Relaxed structures from a DFT study of the aqueous equilibrium [InCl(H2O)5]²⁺ ⇌ [InCl(OH)(H2O)4]⁺ + H⁺

They can include metastable forms and fragments. Learned potentials proposed many of the starting structures.

A dissolved species (1 Cl, 10 H, 1 In and 5 O atoms, charge +2, singlet), relaxed in B3LYP-D4 in a continuum of water:
17
pbc="F F F"
In 0.483 -0.208 -0.058
Cl 2.481 -1.486 -0.431
O -0.775 -1.817 0.854
O 1.306 1.691 -0.892
O 1.037 0.56 1.958
O -0.419 -0.617 -2.065
O -1.35 1.017 0.291
H -2.186 0.519 0.262
H 1.468 -0.071 2.561
H 1.045 1.863 -1.814
H -0.309 -1.52 -2.415
H -0.782 -2.654 0.357
H -0.532 -2.051 1.768
H 1.073 2.496 -0.396
H -1.373 -0.428 -2.113
H -1.459 1.764 -0.323
H 0.292 0.941 2.456

A dissolved species (1 Cl, 12 H, 1 In and 6 O atoms, charge +2, singlet), relaxed in B3LYP-D4 in a continuum of water:
20
pbc="F F F"
In -0.383 0.104 -0.227
Cl -2.448 0.632 -1.335
O 0.792 1.927 -1.033
O -0.649 1.915 1.253
O -1.388 -0.732 1.676
O 1.478 -0.496 0.793
O -0.713 -2.214 -0.454
O 0.77 -0.51 -2.139
H 1.747 1.791 -1.151
H 0.703 2.701 -0.452
H 0.051 1.967 1.927
H -1.485 1.914 1.751
H -1.004 -0.445 2.522
H -1.366 -1.705 1.683
H 1.437 -0.442 1.764
H 2.268 0.007 0.526
H -1.182 -2.506 -1.254
H 0.117 -2.721 -0.442
H 0.771 0.154 -2.85
H 0.485 -1.34 -2.557

A dissolved species (1 Cl, 10 H, 1 In and 5 O atoms, charge +2, singlet), relaxed in B3LYP-D4 in a continuum of water:
17
pbc="F F F"
In 0.4 0.339 0.026
Cl 2.19 1.913 0.319
O -1.247 -1.131 -0.293
O 1.135 -1.246 1.416
O -0.823 1.083 1.743
O 1.298 -0.728 -1.71
O -0.742 1.605 -1.419
H -1.392 -1.747 0.446
H -2.116 -0.743 -0.498
H 1.379 -0.929 2.304
H 1.907 -1.739 1.086
H -1.707 0.679 1.801
H -0.965 2.045 1.784
H 0.908 -1.603 -1.886
H 2.262 -0.862 -1.691
H -1.636 1.853 -1.125
H -0.852 1.211 -2.303

A dissolved species (1 Cl, 12 H, 1 In and 6 O atoms, charge +2, singlet), relaxed in B3LYP-D4 in a continuum of water:
20
pbc="F F F"
In -0.206 -0.25 0.195
Cl -1.672 -1.861 1.212
O 0.584 0.503 2.25
O 1.093 1.267 -0.73
O -1.529 1.625 0.669
O 0.446 -1.679 -1.574
O -1.592 0.206 -1.603
O 1.793 -1.289 0.698
H 1.45 0.943 2.208
H -0.001 1.126 2.713
H 0.844 1.51 -1.639
H 2.036 1.025 -0.761
H -2.196 1.495 1.365
H -1.012 2.4 0.948
H 0.678 -1.19 -2.382
H -0.227 -2.324 -1.851
H -2.366 0.736 -1.35
H -1.934 -0.566 -2.083
H 1.877 -1.627 1.606
H 1.932 -2.049 0.108

A dissolved species with 12 outer waters (1 Cl, 34 H, 1 In and 17 O atoms, charge +2, singlet), relaxed in B3LYP-D4 in a continuum of water:
53
pbc="F F F"
In 0.917 0.856 -1.294
Cl 1.99 2.971 -1.896
O -0.134 -1.053 -0.851
O 2.271 0.398 0.356
O -0.551 1.927 0.003
O 2.232 -0.295 -2.666
O -0.592 1.107 -2.978
H -0.261 -1.185 0.142
H -1.031 -1.071 -1.277
H 1.884 0.576 1.256
H 2.575 -0.564 0.384
H -1.161 1.436 0.619
H -1.126 2.494 -0.564
H 2.135 -1.272 -2.525
H 1.968 -0.111 -3.61
H -1.082 1.952 -2.811
H -1.286 0.397 -2.898
O -0.437 -1.314 1.742
H 0.199 -0.647 2.111
H -1.299 -0.866 1.862
O 1.719 -2.816 -1.861
H 0.873 -2.445 -1.526
H 1.5 -3.608 -2.375
O 1.513 -3.096 2.582
H 1.364 -4.041 2.737
H 0.64 -2.712 2.351
O 3.065 -2.121 0.475
H 2.696 -2.525 -0.339
H 2.56 -2.535 1.212
O 2.609 -1.236 4.325
H 2.244 -1.997 3.817
H 2.325 -1.38 5.24
O -0.819 2.081 3.895
H -0.755 3.048 3.828
H -1.056 1.907 4.82
O 1.232 0.494 -5.027
H 0.441 0.786 -4.527
H 0.913 -0.192 -5.633
O 1.24 0.567 2.799
H 1.732 0.04 3.475
H 0.605 1.154 3.265
O -2.189 0.827 1.854
H -1.838 1.3 2.645
H -3.127 1.063 1.795
O -1.886 3.298 -1.985
H -1.594 4.2 -2.193
H -2.853 3.315 -2.056
O -2.394 -0.751 -2.26
H -2.869 -1.407 -2.791
H -3.075 -0.19 -1.805
O -4.017 1.008 -1.003
H -4.611 0.654 -0.323
H -3.396 1.573 -0.515

A dissolved species with 12 outer waters (1 Cl, 36 H, 1 In and 18 O atoms, charge +2, singlet), relaxed in B3LYP-D4 in a continuum of water:
56
pbc="F F F"
In -0.712 -0.364 -0.934
Cl -2.631 0.258 -2.297
O 0.167 1.76 -1.324
O -1.409 0.925 0.783
O -2.055 -1.76 0.451
O 0.896 -1.12 0.378
O -0.939 -2.503 -1.887
O 1.089 -0.56 -2.434
H 1.151 1.767 -1.392
H -0.056 2.494 -0.689
H -0.666 1.289 1.332
H -2.065 0.567 1.427
H -1.581 -1.945 1.298
H -2.081 -2.605 -0.026
H 0.531 -1.46 1.245
H 1.597 -0.448 0.616
H -1.064 -2.446 -2.875
H -0.091 -2.982 -1.761
H 0.816 -0.404 -3.38
H 1.453 -1.469 -2.385
O 1.715 -3.082 -1.427
H 1.679 -2.581 -0.586
H 2.385 -3.773 -1.318
O -0.648 0.213 4.108
H -1.587 0.311 3.841
H -0.632 0.188 5.095
O 0.581 1.926 2.345
H 0.275 1.371 3.101
H 1.392 1.504 1.987
O -1.271 -2.28 -4.551
H -0.816 -2.977 -5.05
H -0.785 -1.451 -4.767
O -0.404 2.505 -3.98
H -0.258 2.304 -3.028
H 0.264 3.173 -4.199
O 0.217 0.036 -4.897
H 0.874 0.086 -5.608
H -0.031 0.975 -4.681
O -0.241 3.785 0.428
H 0.405 4.492 0.28
H 0.066 3.317 1.234
O 2.868 1.358 -1.602
H 3.461 1.81 -2.22
H 2.504 0.574 -2.071
O -3.122 0.245 2.82
H -3.826 0.898 2.959
H -3.569 -0.616 2.818
O -0.321 -1.974 2.575
H -0.047 -2.771 3.051
H -0.386 -1.241 3.245
O 2.717 0.714 1.02
H 2.958 1.034 0.117
H 3.534 0.385 1.424
O -0.488 0.12 6.855
H -1.088 -0.531 7.253
H -0.723 0.958 7.285

A dissolved species (1 Cl, 9 H, 1 In and 5 O atoms, charge +1, singlet), relaxed in B3LYP-D4 in a continuum of water:
16
pbc="F F F"
In -0.062 -0.258 0.003
Cl -1.555 -1.917 -0.925
O -0.068 0.905 -1.984
O -1.88 0.905 0.807
O 1.226 1.083 0.877
O 0.059 -1.413 1.972
O 1.738 -1.478 -0.744
H -2.602 1.065 0.175
H 2.572 -0.988 -0.642
H 0.31 1.797 -1.893
H -0.792 -1.679 2.36
H 1.396 1.819 0.269
H -1.628 1.783 1.142
H 0.517 -0.91 2.668
H 1.706 -1.746 -1.679
H -0.936 1.032 -2.405

A dissolved species (1 Cl, 11 H, 1 In and 6 O atoms, charge +1, singlet), relaxed in B3LYP-D4 in a continuum of water:
19
pbc="F F F"
In -0.123 0.22 -0.096
Cl -0.042 2.155 -1.532
O -1.163 1.464 1.619
O -2.482 0.094 -0.408
O -0.084 -1.379 1.188
O 2.014 -0.471 -1.027
O 1.548 1.262 1.314
O -0.473 -1.203 -1.97
H -0.49 1.72 2.271
H -1.842 0.979 2.116
H -2.748 -0.119 -1.318
H -2.872 -0.608 0.139
H 0.086 -2.188 0.682
H 2.563 -0.885 -0.34
H 2.555 0.258 -1.373
H 1.959 0.59 1.883
H 2.286 1.664 0.828
H -1.072 -1.945 -1.78
H 0.381 -1.608 -2.196

A dissolved species (1 Cl, 7 H, 1 In and 4 O atoms, charge +1, singlet), relaxed in B3LYP-D4 in a continuum of water:
13
pbc="F F F"
In 0.289 -0.149 -0.552
Cl 2.303 -1.324 -1.036
O -0.896 -2.057 -0.153
O -1.154 0.674 -1.719
O 0.141 0.158 1.634
O 1.326 1.876 -0.538
H -0.562 -0.361 2.064
H -1.811 0 -1.953
H -0.558 -2.618 0.567
H 0.717 2.623 -0.403
H 0.006 1.083 1.909
H -1.832 -1.893 0.059
H 2.032 1.989 0.123

A dissolved species (1 Cl, 9 H, 1 In and 5 O atoms, charge +1, singlet), relaxed in B3LYP-D4 in a continuum of water:
16
pbc="F F F"
In 0.129 -0.132 -0.157
Cl 0.52 -2.223 -1.306
O -1.784 -0.969 0.795
O -0.075 1.701 0.751
O 2.022 0.741 -1.113
O 1.428 -0.873 1.587
O -1.106 0.613 -1.945
H -1.602 1.423 -1.732
H -0.721 1.64 1.472
H -2.199 -0.343 1.413
H 2.102 0.624 -2.076
H 1.334 -0.314 2.377
H -1.763 -0.011 -2.299
H 2.109 1.698 -0.96
H -1.666 -1.792 1.301
H 1.271 -1.784 1.891

A dissolved species (1 Cl, 9 H, 1 In and 5 O atoms, charge +1, singlet), relaxed in B3LYP-D4 in a continuum of water:
16
pbc="F F F"
In -0.206 -0.513 -0.334
Cl 0.219 -2.917 -0.359
O -0.197 1.749 0.026
O 1.634 -0.059 -1.613
O -1.789 -0.617 1.302
O -1.567 -0.104 -1.825
O 1.173 -0.305 1.469
H -0.256 2.015 0.96
H -0.937 2.195 -0.42
H 1.732 0.888 -1.814
H 2.48 -0.328 -1.214
H -2.629 -0.198 1.043
H -1.531 -0.193 2.138
H -1.637 -0.863 -2.425
H 1.865 0.371 1.358
H 1.643 -1.123 1.708

A dissolved species (1 Cl, 9 H, 1 In and 5 O atoms, charge +1, singlet), relaxed in B3LYP-D4 in a continuum of water:
16
pbc="F F F"
In 0.081 0.435 -0.558
Cl 0.389 0.376 -2.977
O -0.301 -0.022 1.657
O -2.188 0.232 -0.733
O 2.298 0.159 -0.099
O 0.056 2.468 -0.214
O 0.125 -1.841 -0.512
H 0.404 -0.549 2.073
H 2.521 -0.693 0.314
H -0.577 -2.242 0.03
H -0.016 2.645 0.736
H -2.483 -0.597 -1.148
H 0.058 -2.266 -1.385
H -2.647 0.268 0.125
H -0.373 0.785 2.195
H 2.653 0.842 0.496

A dissolved species with 12 outer waters (1 Cl, 33 H, 1 In and 17 O atoms, charge +1, singlet), relaxed in B3LYP-D4 in a continuum of water:
52
pbc="F F F"
In 0.282 -1.106 0.076
Cl -1.283 -2.939 -0.476
O 0.258 -0.47 -2.099
O -1.352 0.423 0.405
O 1.79 0.337 0.408
O 0.128 -1.557 2.263
O 1.906 -2.671 0.102
H -2.158 0.358 -0.175
H 2.72 -2.296 0.512
H 0.483 0.505 -2.13
H -0.738 -1.253 2.627
H 1.949 0.858 -0.394
H -1.026 1.369 0.354
H 0.839 -1.121 2.818
H 2.171 -3.08 -0.773
H -0.652 -0.549 -2.519
O -3.635 0.037 -0.972
H -4.293 0.749 -0.97
H -3.95 -0.639 -0.317
O -2.368 -0.532 2.763
H -2.092 0.049 2.017
H -2.581 0.058 3.502
O 2.54 -3.787 -2.225
H 3.478 -4.026 -2.284
H 2.408 -3.066 -2.894
O 2.074 -0.371 3.667
H 1.882 0.555 3.405
H 2.813 -0.634 3.075
O -4.033 -1.885 0.924
H -3.619 -1.435 1.693
H -3.293 -2.399 0.547
O -0.368 2.879 0.338
H -0.974 3.648 0.478
H 0.229 2.828 1.119
O 1.426 2.079 2.329
H 2.206 2.653 2.366
H 1.606 1.426 1.58
O -2.157 -0.654 -3.187
H -2.771 -0.406 -2.456
H -2.294 0.015 -3.874
O 3.703 -1.092 1.482
H 4.614 -0.855 1.253
H 3.109 -0.432 1.013
O -2.05 5.018 0.689
H -2.332 5.413 -0.151
H -2.878 4.78 1.136
O 1.956 -1.727 -3.894
H 2.702 -1.132 -4.066
H 1.372 -1.232 -3.273
O 0.951 2.1 -1.936
H 0.453 2.508 -1.186
H 0.852 2.703 -2.688

A dissolved species with 12 outer waters (1 Cl, 35 H, 1 In and 18 O atoms, charge +1, singlet), relaxed in B3LYP-D4 in a continuum of water:
55
pbc="F F F"
In -0.276 0.845 -0.458
Cl -1.048 3.004 -1.235
O -0.864 1.36 1.84
O -2.45 0.066 -0.163
O 0.619 -0.86 0.342
O 1.476 0.903 -2.096
O 1.585 2.05 0.606
O -0.954 -0.2 -2.462
H -1.031 2.319 2.058
H -0.1 1.078 2.386
H -2.727 -0.08 0.773
H -2.609 -0.792 -0.628
H 0.051 -1.658 0.296
H 2.005 0.084 -1.952
H 2.112 1.647 -1.978
H 1.919 1.489 1.338
H 2.337 2.239 -0.004
H -1.457 -1.044 -2.314
H -0.179 -0.419 -3.002
O 1.614 -4.091 -1.543
H 1.394 -4.267 -2.47
H 2.026 -3.192 -1.542
O -0.595 -3.396 -0.035
H -0.793 -4.054 0.67
H 0.166 -3.75 -0.554
O -1.34 3.95 2.395
H -1.366 4.126 3.347
H -0.488 4.34 2.082
O -4.303 -3.742 -2.938
H -5.013 -4.084 -2.37
H -3.931 -4.532 -3.361
O -1.195 -5.227 1.96
H -2.135 -5.466 1.952
H -1.043 -4.873 2.85
O -2.43 -2.23 -1.591
H -1.831 -2.803 -1.047
H -3.088 -2.806 -2.045
O 1.115 4.65 1.353
H 1.736 4.883 2.06
H 1.293 3.695 1.157
O 2.216 5.416 -1.091
H 1.813 5.273 -0.202
H 2.86 6.129 -0.967
O 3.203 2.909 -1.408
H 2.943 3.866 -1.359
H 4.166 2.882 -1.504
O 2.554 -1.511 -1.288
H 3.418 -1.46 -0.85
H 1.868 -1.292 -0.577
O 1.542 0.157 2.585
H 2.017 -0.402 3.216
H 1.249 -0.426 1.826
O -3.047 -0.131 2.524
H -2.782 -0.984 2.901
H -2.226 0.414 2.517
